Relaxed structures from a DFT study of C at the Σ5 (310)[001] symmetric tilt grain boundary in bcc Nb

They can include metastable forms and reference structures, such as a clean host or a free molecule. Learned potentials proposed many of the starting structures, and made any amorphous part.

A periodic cell (CNb140), relaxed in r2SCAN with the first 20 atoms held:
141
Lattice="8.2586 5.2232 0 -8.2586 5.2232 0 0 0 29.6708" pbc="T T T"
Nb -6.446 6.041 0.517
Nb -3.142 6.041 0.517
Nb 0.161 6.041 0.517
Nb 3.465 6.041 0.517
Nb 6.768 6.041 0.517
Nb -2.847 2.872 1.769
Nb 0.456 2.872 1.769
Nb 3.76 2.871 1.769
Nb -1.195 8.095 1.769
Nb 2.108 8.095 1.769
Nb -0.37 0.26 27.902
Nb -5.325 5.483 27.902
Nb -2.021 5.483 27.902
Nb 1.282 5.483 27.902
Nb 4.586 5.483 27.902
Nb -3.968 3.43 29.154
Nb -0.665 3.43 29.154
Nb 2.639 3.43 29.154
Nb -2.316 8.653 29.154
Nb 0.987 8.653 29.154
Nb -4.523 4.944 2.692
Nb -1.218 4.945 2.692
Nb 2.084 4.945 2.692
Nb 5.387 4.946 2.691
Nb 0.43 10.169 2.693
Nb -1.221 1.756 3.768
Nb 2.083 1.754 3.769
Nb -2.869 6.976 3.767
Nb 0.434 6.978 3.769
Nb 3.735 6.976 3.768
Nb -2.824 3.853 4.809
Nb 0.482 3.851 4.811
Nb 3.785 3.855 4.806
Nb -1.172 9.077 4.81
Nb 2.133 9.076 4.811
Nb 0.5 0.7 5.86
Nb -4.451 5.921 5.855
Nb -1.14 5.921 5.856
Nb 2.16 5.925 5.863
Nb 5.46 5.929 5.86
Nb -1.108 2.776 6.928
Nb 2.192 2.77 6.915
Nb -2.755 7.996 6.909
Nb 0.548 7.996 6.923
Nb 3.849 7.996 6.927
Nb -6.028 4.819 7.945
Nb -2.728 4.822 7.938
Nb 3.883 4.832 7.943
Nb 7.187 4.833 7.949
Nb 0.579 4.83 7.952
Nb 0.613 1.686 9.003
Nb -4.345 6.905 8.972
Nb -1.037 6.906 8.987
Nb 2.265 6.905 9.011
Nb 5.566 6.909 9.007
Nb 5.615 3.773 10.034
Nb -4.315 3.751 10.086
Nb -1.017 3.755 10.086
Nb 2.278 3.768 10.056
Nb 0.648 8.979 10.089
Nb -0.968 0.648 11.092
Nb -5.944 5.862 11.076
Nb -2.605 5.858 11.061
Nb 0.682 5.864 11.094
Nb 3.978 5.868 11.092
Nb 4.011 2.621 12.069
Nb -2.596 2.633 12.2
Nb 0.7 2.624 12.186
Nb -0.935 7.852 12.153
Nb 2.35 7.853 12.201
Nb -0.922 4.702 13.047
Nb 2.429 4.621 13.12
Nb -4.26 4.714 13.056
Nb 5.588 4.657 13.069
Nb 0.685 9.935 13.067
C 4.125 3.268 14.339
Nb 0.831 6.714 14.329
Nb -2.556 6.845 14.289
Nb 4.116 6.889 14.349
Nb -0.855 1.496 14.36
Nb 2.545 1.622 14.357
Nb -3.998 4.605 15.543
Nb -0.706 4.562 15.529
Nb 0.937 9.783 15.542
Nb 5.827 4.535 15.552
Nb 2.639 4.577 15.611
Nb -2.365 2.489 16.5
Nb 0.927 2.482 16.522
Nb -0.717 7.704 16.489
Nb 2.584 7.721 16.503
Nb -4.024 7.722 16.585
Nb -0.677 0.455 17.557
Nb -5.656 5.684 17.569
Nb -2.328 5.682 17.56
Nb 0.945 5.683 17.57
Nb 4.272 5.697 17.593
Nb -3.951 3.568 18.568
Nb -0.657 3.557 18.561
Nb 2.635 3.566 18.627
Nb -2.28 8.787 18.596
Nb 1.011 8.784 18.556
Nb -2.268 1.445 19.649
Nb -0.62 6.665 19.641
Nb 1.031 1.44 19.655
Nb -3.92 6.664 19.664
Nb 2.683 6.675 19.657
Nb -5.54 4.543 20.7
Nb -2.242 4.538 20.694
Nb 1.06 4.547 20.698
Nb 4.371 4.545 20.712
Nb -0.581 9.768 20.693
Nb -0.557 2.449 21.734
Nb 2.748 2.447 21.743
Nb -3.858 2.451 21.734
Nb -2.201 7.67 21.734
Nb 1.1 7.674 21.729
Nb -7.137 5.565 22.768
Nb -3.829 5.566 22.772
Nb -0.526 5.567 22.764
Nb 2.778 5.57 22.772
Nb 6.079 5.568 22.768
Nb -5.458 3.455 23.82
Nb -2.158 3.456 23.818
Nb 1.145 3.453 23.819
Nb 4.45 3.455 23.824
Nb -0.505 8.675 23.815
Nb -0.472 1.344 24.872
Nb -5.425 6.567 24.874
Nb -2.121 6.569 24.872
Nb 1.183 6.568 24.872
Nb 4.486 6.568 24.874
Nb -3.772 4.438 25.904
Nb -0.468 4.438 25.902
Nb 2.834 4.436 25.905
Nb 6.138 4.437 25.904
Nb 1.182 9.659 25.904
Nb -2.088 2.371 26.977
Nb 1.215 2.371 26.978
Nb -3.74 7.594 26.979
Nb -0.436 7.594 26.976
Nb 2.867 7.594 26.979

A periodic cell (CNb140), relaxed in r2SCAN with the first 20 atoms held:
141
Lattice="8.2586 5.2232 0 -8.2586 5.2232 0 0 0 29.6708" pbc="T T T"
Nb -6.446 6.041 0.517
Nb -3.142 6.041 0.517
Nb 0.161 6.041 0.517
Nb 3.465 6.041 0.517
Nb 6.768 6.041 0.517
Nb -2.847 2.872 1.769
Nb 0.456 2.872 1.769
Nb 3.76 2.871 1.769
Nb -1.195 8.095 1.769
Nb 2.108 8.095 1.769
Nb -0.37 0.26 27.902
Nb -5.325 5.483 27.902
Nb -2.021 5.483 27.902
Nb 1.282 5.483 27.902
Nb 4.586 5.483 27.902
Nb -3.968 3.43 29.154
Nb -0.665 3.43 29.154
Nb 2.639 3.43 29.154
Nb -2.316 8.653 29.154
Nb 0.987 8.653 29.154
Nb -7.843 4.963 2.684
Nb -4.539 4.961 2.683
Nb -1.237 4.963 2.683
Nb 2.066 4.964 2.686
Nb 5.37 4.963 2.689
Nb -1.248 1.787 3.761
Nb 2.053 1.79 3.759
Nb -2.905 7.015 3.761
Nb 0.396 7.014 3.759
Nb 3.705 7.011 3.763
Nb -2.874 3.906 4.792
Nb 0.427 3.91 4.791
Nb 3.725 3.913 4.797
Nb -1.227 9.13 4.796
Nb 2.078 9.13 4.787
Nb 0.428 0.777 5.837
Nb -4.534 6.005 5.835
Nb -1.232 6.003 5.839
Nb 2.073 6.007 5.843
Nb 5.381 6.001 5.848
Nb -4.52 2.87 6.893
Nb -1.209 2.87 6.892
Nb 2.088 2.881 6.893
Nb -2.877 8.102 6.904
Nb 0.423 8.09 6.888
Nb -6.169 4.951 7.894
Nb -2.864 4.956 7.906
Nb 0.443 4.951 7.916
Nb 3.747 4.967 7.946
Nb 7.041 4.951 7.926
Nb -2.856 1.823 8.978
Nb 0.45 1.821 8.951
Nb -1.211 7.038 8.975
Nb 2.099 7.032 8.959
Nb -4.508 7.064 8.969
Nb -4.507 3.924 9.983
Nb -1.211 3.917 10.001
Nb 2.111 3.936 10.029
Nb 0.44 9.131 10.001
Nb 5.394 3.929 10.069
Nb -2.832 6.044 11.023
Nb -6.124 6.053 10.997
Nb -1.194 0.812 11.068
Nb 0.465 6.019 11.051
Nb 3.791 6.036 11.115
Nb -2.82 2.844 12.145
Nb 0.504 2.853 12.07
Nb -1.244 8.087 12.128
Nb 2.068 8.082 12.057
Nb 3.788 2.901 12.165
Nb -4.493 4.927 12.971
Nb -1.217 4.904 13.016
Nb 0.481 10.116 12.995
Nb 2.023 4.912 13.111
Nb 5.384 5.024 13.195
Nb -0.656 1.684 14.192
Nb 0.548 7.015 14.24
Nb 3.669 7.198 14.156
Nb 2.549 1.698 14.322
Nb -2.533 6.91 14.329
Nb -6.701 4.386 15.347
Nb -1.549 9.434 15.328
Nb 3.257 4.515 15.397
Nb -0.484 4.379 15.508
Nb -3.64 4.503 15.512
Nb -2.276 1.876 16.18
Nb 1.23 2.367 16.487
Nb -3.745 7.703 16.587
Nb 2.871 7.539 16.658
Nb -0.318 7.561 16.66
C -2.08 3.829 16.92
Nb -0.345 0.244 17.528
Nb 1.254 5.483 17.537
Nb -5.378 5.555 17.553
Nb 4.539 5.439 17.658
Nb -2.116 5.813 17.679
Nb -0.495 3.445 18.441
Nb -3.611 3.467 18.529
Nb 2.844 3.458 18.616
Nb -2.028 8.717 18.69
Nb 1.306 8.682 18.669
Nb -2.052 1.339 19.627
Nb 1.235 1.348 19.611
Nb -3.76 6.614 19.713
Nb -0.39 6.589 19.72
Nb 2.873 6.578 19.698
Nb -5.361 4.476 20.71
Nb -2.068 4.47 20.68
Nb 1.23 4.464 20.705
Nb 4.536 4.499 20.739
Nb -0.4 9.717 20.713
Nb -3.707 2.392 21.727
Nb -0.414 2.391 21.691
Nb 2.883 2.378 21.755
Nb -2.065 7.605 21.792
Nb 1.243 7.593 21.777
Nb -7.032 5.516 22.768
Nb -3.723 5.502 22.788
Nb -0.418 5.494 22.783
Nb 2.902 5.508 22.79
Nb 6.198 5.535 22.79
Nb -5.372 3.412 23.835
Nb -2.072 3.415 23.806
Nb 1.229 3.409 23.824
Nb 4.544 3.411 23.841
Nb -0.416 8.635 23.843
Nb -0.415 1.319 24.872
Nb -5.374 6.536 24.877
Nb -2.061 6.532 24.886
Nb 1.249 6.529 24.882
Nb 4.547 6.542 24.884
Nb -3.74 4.415 25.908
Nb -0.431 4.411 25.907
Nb 2.876 4.41 25.912
Nb 6.176 4.414 25.912
Nb 1.215 9.636 25.911
Nb -2.069 2.36 26.984
Nb 1.234 2.359 26.978
Nb -3.72 7.579 26.989
Nb -0.414 7.578 26.989
Nb 2.891 7.579 26.985

A periodic cell (CNb140), relaxed in r2SCAN with the first 20 atoms held:
141
Lattice="8.2586 5.2232 0 -8.2586 5.2232 0 0 0 29.6708" pbc="T T T"
Nb -6.446 6.041 0.517
Nb -3.142 6.041 0.517
Nb 0.161 6.041 0.517
Nb 3.465 6.041 0.517
Nb 6.768 6.041 0.517
Nb -2.847 2.872 1.769
Nb 0.456 2.872 1.769
Nb 3.76 2.871 1.769
Nb -1.195 8.095 1.769
Nb 2.108 8.095 1.769
Nb -0.37 0.26 27.902
Nb -5.325 5.483 27.902
Nb -2.021 5.483 27.902
Nb 1.282 5.483 27.902
Nb 4.586 5.483 27.902
Nb -3.968 3.43 29.154
Nb -0.665 3.43 29.154
Nb 2.639 3.43 29.154
Nb -2.316 8.653 29.154
Nb 0.987 8.653 29.154
Nb -7.843 4.963 2.677
Nb -4.535 4.964 2.677
Nb -1.232 4.966 2.685
Nb 2.069 4.966 2.679
Nb 5.37 4.965 2.683
Nb 2.056 1.796 3.745
Nb -1.244 1.796 3.761
Nb -2.902 7.02 3.76
Nb 0.405 7.018 3.759
Nb 3.71 7.017 3.757
Nb -6.173 3.914 4.783
Nb -2.856 3.918 4.787
Nb 0.442 3.924 4.789
Nb 3.728 3.923 4.789
Nb -1.233 9.141 4.787
Nb 0.424 0.786 5.811
Nb -4.513 6.006 5.809
Nb -1.207 6.016 5.847
Nb 2.09 6.013 5.843
Nb 5.384 6.017 5.847
Nb -4.495 2.865 6.88
Nb -1.192 2.894 6.896
Nb 2.1 2.884 6.869
Nb -2.864 8.11 6.89
Nb 0.442 8.085 6.877
Nb -6.15 4.928 7.83
Nb -2.826 4.957 7.907
Nb 0.478 4.968 7.946
Nb 3.755 4.969 7.934
Nb 7.055 4.962 7.905
Nb 0.432 1.856 8.902
Nb -4.438 7.072 8.893
Nb -2.835 1.835 8.996
Nb -1.175 7.047 8.995
Nb 2.125 7.027 8.988
Nb -4.442 3.859 9.982
Nb 2.119 3.917 10.033
Nb 5.431 3.94 10.027
Nb 0.435 9.094 9.983
Nb -1.18 3.941 10.051
Nb -6.112 5.928 10.701
Nb -1.16 0.825 11.042
Nb -2.805 6.036 11.046
Nb 0.492 6.022 11.134
Nb 3.799 6.02 11.115
Nb 3.705 2.837 12.138
Nb -1.223 8.117 12.127
Nb 2.122 8.074 12.132
Nb 0.553 2.839 12.184
Nb -2.776 2.861 12.15
C 2.097 1.364 12.696
Nb -7.717 5.034 13.025
Nb -4.578 5.007 12.981
Nb -1.284 4.98 13.121
Nb 5.409 5.003 13.085
Nb 2.065 5.012 13.159
Nb -2.665 7.122 14.326
Nb 0.567 7.126 14.284
Nb 4.045 7.082 14.308
Nb -0.843 1.774 14.369
Nb 2.571 1.734 14.693
Nb -3.565 4.549 15.426
Nb -0.113 4.492 15.379
Nb 3.332 4.451 15.376
Nb 6.528 4.451 15.364
Nb -6.812 4.454 15.462
Nb -2.102 2.414 16.55
Nb 2.876 7.612 16.609
Nb 1.149 2.459 16.727
Nb -3.675 7.628 16.722
Nb -0.407 7.595 16.659
Nb -0.422 0.303 17.581
Nb -5.344 5.526 17.616
Nb -2.03 5.513 17.551
Nb 1.295 5.532 17.552
Nb 4.567 5.549 17.561
Nb -3.67 3.459 18.605
Nb -0.38 3.466 18.62
Nb 1.278 8.675 18.649
Nb 2.915 3.486 18.677
Nb -2.028 8.692 18.659
Nb -2.063 1.34 19.649
Nb 1.244 1.338 19.683
Nb -3.704 6.559 19.695
Nb -0.394 6.562 19.67
Nb 2.902 6.58 19.669
Nb -5.349 4.458 20.722
Nb -2.051 4.458 20.709
Nb 1.255 4.473 20.73
Nb 4.55 4.471 20.721
Nb -0.4 9.683 20.723
Nb -3.705 2.37 21.757
Nb -0.409 2.365 21.762
Nb 2.894 2.368 21.78
Nb -2.053 7.583 21.77
Nb 1.25 7.591 21.77
Nb -7.024 5.501 22.793
Nb -3.713 5.501 22.792
Nb -0.405 5.499 22.785
Nb 2.897 5.508 22.791
Nb 6.193 5.502 22.785
Nb -5.371 3.408 23.84
Nb -2.065 3.405 23.832
Nb 1.237 3.406 23.842
Nb 4.539 3.406 23.84
Nb -0.417 8.627 23.839
Nb -0.413 1.307 24.886
Nb -5.363 6.529 24.887
Nb -2.058 6.528 24.884
Nb 1.244 6.531 24.885
Nb 4.545 6.531 24.885
Nb -3.734 4.408 25.914
Nb -0.43 4.406 25.914
Nb 2.873 4.407 25.917
Nb 6.175 4.407 25.915
Nb 1.22 9.631 25.917
Nb -2.066 2.355 26.987
Nb 1.238 2.354 26.989
Nb -3.717 7.577 26.989
Nb -0.414 7.576 26.988
Nb 2.889 7.578 26.99

A periodic cell (CNb140), relaxed in r2SCAN with the first 20 atoms held:
141
Lattice="8.2586 5.2232 0 -8.2586 5.2232 0 0 0 29.6708" pbc="T T T"
Nb -6.446 6.041 0.517
Nb -3.142 6.041 0.517
Nb 0.161 6.041 0.517
Nb 3.465 6.041 0.517
Nb 6.768 6.041 0.517
Nb -2.847 2.872 1.769
Nb 0.456 2.872 1.769
Nb 3.76 2.871 1.769
Nb -1.195 8.095 1.769
Nb 2.108 8.095 1.769
Nb -0.37 0.26 27.902
Nb -5.325 5.483 27.902
Nb -2.021 5.483 27.902
Nb 1.282 5.483 27.902
Nb 4.586 5.483 27.902
Nb -3.968 3.43 29.154
Nb -0.665 3.43 29.154
Nb 2.639 3.43 29.154
Nb -2.316 8.653 29.154
Nb 0.987 8.653 29.154
Nb -7.856 4.978 2.687
Nb -4.556 4.98 2.686
Nb -1.254 4.979 2.687
Nb 2.053 4.978 2.69
Nb 5.361 4.978 2.689
Nb -1.27 1.818 3.766
Nb 2.027 1.823 3.764
Nb -2.931 7.043 3.768
Nb 0.373 7.038 3.759
Nb 3.682 7.04 3.759
Nb -2.92 3.946 4.79
Nb 0.385 3.946 4.797
Nb -6.22 3.952 4.792
Nb 3.693 3.951 4.793
Nb -1.261 9.168 4.791
Nb 0.371 0.833 5.843
Nb -1.291 6.046 5.84
Nb -4.59 6.061 5.843
Nb 2.021 6.051 5.836
Nb 5.331 6.051 5.841
Nb -4.594 2.941 6.88
Nb -1.282 2.932 6.9
Nb 2.019 2.943 6.914
Nb -2.946 8.161 6.896
Nb 0.362 8.159 6.881
Nb -2.956 5.041 7.922
Nb 0.358 5.025 7.92
Nb 3.66 5.035 7.92
Nb 6.975 5.037 7.923
Nb -6.248 5.061 7.917
Nb -2.946 1.902 8.949
Nb 1.999 7.139 8.926
Nb 0.354 1.918 9.008
Nb -1.31 7.124 8.957
Nb -4.613 7.152 8.998
Nb -4.605 4.043 9.979
Nb -1.312 4.011 10.002
Nb 1.99 4.03 10.038
Nb 5.285 4.019 10.004
Nb 0.328 9.259 9.993
Nb 0.3 6.15 11.012
Nb 3.68 6.166 11.009
Nb -1.317 0.882 11.083
Nb -6.282 6.122 11.084
Nb -2.954 6.137 11.064
Nb 1.952 8.272 12.043
Nb -2.937 2.995 12.07
Nb -1.384 8.216 12.092
Nb 0.397 2.999 12.245
Nb 3.517 3.03 12.222
Nb 1.97 5.387 13.026
Nb -4.638 5.024 13.062
Nb -1.354 5.027 13.12
Nb 5.241 5.04 13.12
Nb 0.256 10.176 13.126
C 1.898 3.436 13.797
Nb 3.757 7.213 14.124
Nb -1.29 1.788 14.164
Nb -2.95 7.079 14.15
Nb 0.279 7.112 14.194
Nb 2.088 1.473 14.489
Nb 0.205 4.06 15.211
Nb -3.286 4.192 15.317
Nb 3.336 4.161 15.273
Nb -1.675 9.334 15.329
Nb 1.69 9.207 15.367
Nb -1.85 2.159 16.617
Nb -3.573 7.346 16.631
Nb 3.078 7.293 16.616
Nb -0.257 7.351 16.651
Nb 1.448 2.182 16.838
Nb -5.148 5.249 17.546
Nb -1.861 5.294 17.482
Nb 1.452 5.282 17.501
Nb 4.783 5.31 17.513
Nb 8.064 5.29 17.476
Nb -3.507 3.303 18.597
Nb -0.223 3.322 18.619
Nb 3.116 3.332 18.645
Nb -1.867 8.536 18.604
Nb 1.429 8.519 18.617
Nb -3.553 6.422 19.638
Nb -0.255 6.429 19.623
Nb 3.052 6.439 19.613
Nb 6.349 6.424 19.607
Nb 1.387 1.18 19.679
Nb -5.222 4.346 20.694
Nb -1.92 4.357 20.68
Nb 1.383 4.36 20.695
Nb 4.679 4.362 20.681
Nb -0.284 9.57 20.69
Nb -1.949 7.497 21.736
Nb 1.354 7.497 21.746
Nb 4.655 7.499 21.736
Nb -0.306 2.273 21.754
Nb 3.007 2.271 21.76
Nb -6.934 5.432 22.766
Nb -3.622 5.43 22.767
Nb -0.315 5.435 22.762
Nb 2.98 5.436 22.768
Nb 6.282 5.436 22.761
Nb -1.997 3.35 23.82
Nb 1.305 3.351 23.83
Nb 4.606 3.35 23.819
Nb -0.351 8.573 23.826
Nb 2.955 8.573 23.826
Nb -0.365 1.268 24.873
Nb -5.315 6.492 24.876
Nb -2.012 6.49 24.869
Nb 1.291 6.492 24.872
Nb 4.591 6.492 24.869
Nb -3.703 4.383 25.905
Nb -0.4 4.383 25.906
Nb 2.901 4.381 25.909
Nb 6.204 4.383 25.905
Nb 1.251 9.607 25.905
Nb -2.05 2.342 26.982
Nb 1.253 2.342 26.987
Nb -3.7 7.565 26.984
Nb -0.398 7.567 26.982
Nb 2.906 7.565 26.985

A periodic cell (CNb140), relaxed in r2SCAN with the first 20 atoms held:
141
Lattice="8.2586 5.2232 0 -8.2586 5.2232 0 0 0 29.6708" pbc="T T T"
Nb -6.446 6.041 0.517
Nb -3.142 6.041 0.517
Nb 0.161 6.041 0.517
Nb 3.465 6.041 0.517
Nb 6.768 6.041 0.517
Nb -2.847 2.872 1.769
Nb 0.456 2.872 1.769
Nb 3.76 2.871 1.769
Nb -1.195 8.095 1.769
Nb 2.108 8.095 1.769
Nb -0.37 0.26 27.902
Nb -5.325 5.483 27.902
Nb -2.021 5.483 27.902
Nb 1.282 5.483 27.902
Nb 4.586 5.483 27.902
Nb -3.968 3.43 29.154
Nb -0.665 3.43 29.154
Nb 2.639 3.43 29.154
Nb -2.316 8.653 29.154
Nb 0.987 8.653 29.154
Nb -7.839 4.967 2.684
Nb -4.539 4.973 2.685
Nb -1.239 4.969 2.685
Nb 2.066 4.967 2.684
Nb 5.371 4.968 2.681
Nb -1.249 1.798 3.758
Nb 2.055 1.804 3.758
Nb -2.899 7.03 3.76
Nb 0.404 7.022 3.759
Nb 3.707 7.023 3.754
Nb -6.171 3.932 4.785
Nb -2.878 3.932 4.786
Nb 0.43 3.921 4.79
Nb 3.737 3.925 4.797
Nb -1.215 9.147 4.788
Nb 0.435 0.807 5.839
Nb -4.525 6.05 5.834
Nb -1.225 6.028 5.836
Nb 2.088 6.019 5.831
Nb 5.387 6.019 5.83
Nb -4.511 2.924 6.867
Nb -1.21 2.904 6.883
Nb 2.091 2.905 6.913
Nb -2.855 8.13 6.909
Nb 0.448 8.126 6.887
Nb -6.163 5.008 7.919
Nb -2.847 5.009 7.912
Nb 0.452 4.984 7.896
Nb 3.759 4.989 7.906
Nb 7.063 4.982 7.902
Nb -2.807 1.899 8.909
Nb 2.082 7.126 8.907
Nb 0.449 1.83 8.973
Nb -4.502 7.037 8.994
Nb -1.178 7.066 8.957
Nb -1.149 3.943 10.016
Nb -4.5 3.994 10.027
Nb 0.411 9.167 10.023
Nb 2.19 3.928 10.069
Nb 5.345 3.932 10.06
Nb 3.781 6.369 10.928
Nb 0.498 6.06 11.036
Nb -1.182 0.822 11.058
Nb -6.169 5.955 11.098
Nb -2.779 5.977 11.068
C 3.762 4.372 11.542
Nb 0.474 2.823 12.134
Nb -1.172 8.043 12.146
Nb -2.812 2.907 12.167
Nb 2.058 8.132 12.187
Nb 3.827 2.473 12.349
Nb 2.164 4.906 12.969
Nb 5.347 4.917 12.968
Nb -1.155 4.902 13.066
Nb 0.346 10.14 13.135
Nb -4.577 4.879 13.227
Nb -1.032 1.795 14.324
Nb 4.084 6.937 14.332
Nb 2.146 1.843 14.382
Nb -2.405 6.884 14.392
Nb 0.827 6.922 14.37
Nb -3.222 4.254 15.384
Nb -6.737 4.38 15.424
Nb -0.083 4.384 15.381
Nb 6.323 4.414 15.412
Nb 3.004 4.477 15.422
Nb -3.763 7.547 16.552
Nb -0.428 7.576 16.572
Nb 2.908 7.571 16.619
Nb -2.044 2.275 16.691
Nb 1.218 2.319 16.708
Nb -5.296 5.452 17.531
Nb -2.02 5.479 17.545
Nb 7.876 5.44 17.557
Nb 1.25 5.492 17.566
Nb 4.542 5.454 17.561
Nb -3.675 3.413 18.646
Nb 2.961 3.407 18.612
Nb -2.022 8.632 18.579
Nb 1.289 8.647 18.607
Nb -0.367 3.418 18.678
Nb -3.69 6.524 19.638
Nb -0.387 6.524 19.645
Nb 1.268 1.291 19.673
Nb 2.914 6.519 19.655
Nb 6.218 6.509 19.681
Nb -5.338 4.431 20.704
Nb -2.035 4.428 20.707
Nb 1.273 4.421 20.715
Nb 4.573 4.416 20.703
Nb -0.386 9.642 20.707
Nb -2.038 7.56 21.74
Nb 1.258 7.562 21.748
Nb -0.387 2.329 21.775
Nb 2.919 2.336 21.753
Nb 4.56 7.555 21.764
Nb -6.998 5.476 22.779
Nb -3.698 5.478 22.773
Nb -0.401 5.48 22.777
Nb 2.9 5.475 22.781
Nb 6.21 5.473 22.785
Nb -2.058 3.385 23.836
Nb 1.246 3.387 23.837
Nb 4.551 3.385 23.827
Nb -0.404 8.61 23.828
Nb 2.897 8.607 23.83
Nb -0.4 1.293 24.883
Nb -5.354 6.517 24.879
Nb -2.054 6.518 24.877
Nb 1.247 6.517 24.878
Nb 4.553 6.515 24.881
Nb -3.729 4.4 25.91
Nb -0.428 4.4 25.913
Nb 2.875 4.4 25.912
Nb 6.18 4.398 25.911
Nb 1.227 9.622 25.911
Nb -2.064 2.35 26.988
Nb 1.242 2.35 26.987
Nb -3.715 7.574 26.985
Nb -0.411 7.574 26.985
Nb 2.892 7.574 26.985

A periodic cell (Nb140), relaxed in r2SCAN with the first 20 atoms held:
140
Lattice="8.2586 5.2232 0 -8.2586 5.2232 0 0 0 29.6708" pbc="T T T"
Nb -6.446 6.041 0.517
Nb -3.142 6.041 0.517
Nb 0.161 6.041 0.517
Nb 3.465 6.041 0.517
Nb 6.768 6.041 0.517
Nb -2.847 2.872 1.769
Nb 0.456 2.872 1.769
Nb 3.76 2.871 1.769
Nb -1.195 8.095 1.769
Nb 2.108 8.095 1.769
Nb -0.37 0.26 27.902
Nb -5.325 5.483 27.902
Nb -2.021 5.483 27.902
Nb 1.282 5.483 27.902
Nb 4.586 5.483 27.902
Nb -3.968 3.43 29.154
Nb -0.665 3.43 29.154
Nb 2.639 3.43 29.154
Nb -2.316 8.653 29.154
Nb 0.987 8.653 29.154
Nb -7.844 4.964 2.691
Nb -4.541 4.964 2.691
Nb -1.237 4.964 2.691
Nb 2.066 4.964 2.69
Nb 5.37 4.964 2.69
Nb -1.253 1.792 3.767
Nb 2.05 1.792 3.767
Nb -2.905 7.015 3.767
Nb 0.399 7.015 3.767
Nb 3.702 7.015 3.767
Nb -6.183 3.912 4.801
Nb -2.88 3.912 4.801
Nb 0.424 3.912 4.8
Nb 3.727 3.912 4.8
Nb -1.228 9.135 4.8
Nb 0.421 0.784 5.851
Nb -4.534 6.007 5.851
Nb -1.23 6.007 5.851
Nb 2.073 6.007 5.85
Nb 5.376 6.007 5.85
Nb -4.524 2.876 6.905
Nb -1.221 2.876 6.905
Nb 2.083 2.875 6.905
Nb -2.871 8.099 6.905
Nb 0.432 8.099 6.905
Nb -6.166 4.956 7.931
Nb -2.863 4.956 7.931
Nb 0.44 4.956 7.929
Nb 3.744 4.955 7.928
Nb 7.048 4.956 7.93
Nb -2.853 1.824 8.984
Nb 0.45 1.824 8.985
Nb -4.505 7.047 8.985
Nb -1.201 7.048 8.985
Nb 2.102 7.048 8.984
Nb -4.508 3.921 10.037
Nb -1.205 3.92 10.035
Nb 2.099 3.919 10.033
Nb 5.403 3.919 10.034
Nb 0.447 9.144 10.036
Nb -1.179 0.816 11.069
Nb -6.135 6.039 11.073
Nb -2.833 6.04 11.071
Nb 0.471 6.041 11.066
Nb 3.775 6.04 11.065
Nb -2.851 2.869 12.144
Nb 0.452 2.867 12.143
Nb 3.759 2.865 12.145
Nb -1.193 8.089 12.146
Nb 2.108 8.092 12.146
Nb -4.545 4.962 13.073
Nb -1.238 4.96 13.065
Nb 2.067 4.958 13.058
Nb 5.367 4.957 13.06
Nb 0.409 10.183 13.069
Nb -0.955 1.799 14.32
Nb 2.346 1.8 14.318
Nb -2.592 7.013 14.32
Nb 0.726 7.008 14.322
Nb 4.019 7.013 14.322
Nb -6.723 4.405 15.354
Nb -3.404 4.398 15.351
Nb -0.112 4.404 15.351
Nb 3.172 4.413 15.354
Nb 6.474 4.413 15.355
Nb -2.066 2.346 16.614
Nb 1.235 2.346 16.611
Nb -3.724 7.571 16.601
Nb -0.419 7.573 16.598
Nb 2.888 7.572 16.605
Nb -0.374 0.252 17.528
Nb -5.326 5.477 17.526
Nb -2.025 5.48 17.528
Nb 1.275 5.48 17.529
Nb 4.578 5.477 17.53
Nb -3.663 3.427 18.606
Nb -0.359 3.426 18.608
Nb 2.945 3.425 18.603
Nb -2.01 8.649 18.599
Nb 1.292 8.65 18.601
Nb -2.036 1.306 19.639
Nb 1.268 1.307 19.638
Nb -3.687 6.531 19.636
Nb -0.385 6.531 19.636
Nb 2.919 6.53 19.637
Nb -5.335 4.436 20.687
Nb -2.032 4.436 20.688
Nb 1.272 4.435 20.688
Nb 4.575 4.434 20.687
Nb -0.38 9.658 20.687
Nb -3.691 2.343 21.742
Nb -0.387 2.343 21.743
Nb 2.917 2.343 21.742
Nb -2.039 7.567 21.74
Nb 1.264 7.567 21.741
Nb -7.002 5.485 22.766
Nb -3.699 5.485 22.766
Nb -0.396 5.485 22.766
Nb 2.907 5.485 22.766
Nb 6.211 5.485 22.766
Nb -5.359 3.393 23.82
Nb -2.056 3.393 23.821
Nb 1.248 3.393 23.821
Nb 4.551 3.393 23.82
Nb -0.404 8.616 23.82
Nb -0.4 1.298 24.871
Nb -5.355 6.521 24.87
Nb -2.052 6.522 24.87
Nb 1.251 6.522 24.87
Nb 4.555 6.521 24.87
Nb -3.73 4.403 25.904
Nb -0.426 4.403 25.904
Nb 2.877 4.403 25.904
Nb 6.181 4.403 25.904
Nb 1.226 9.626 25.904
Nb -2.063 2.352 26.98
Nb 1.241 2.352 26.98
Nb -3.714 7.575 26.98
Nb -0.411 7.575 26.98
Nb 2.892 7.576 26.98
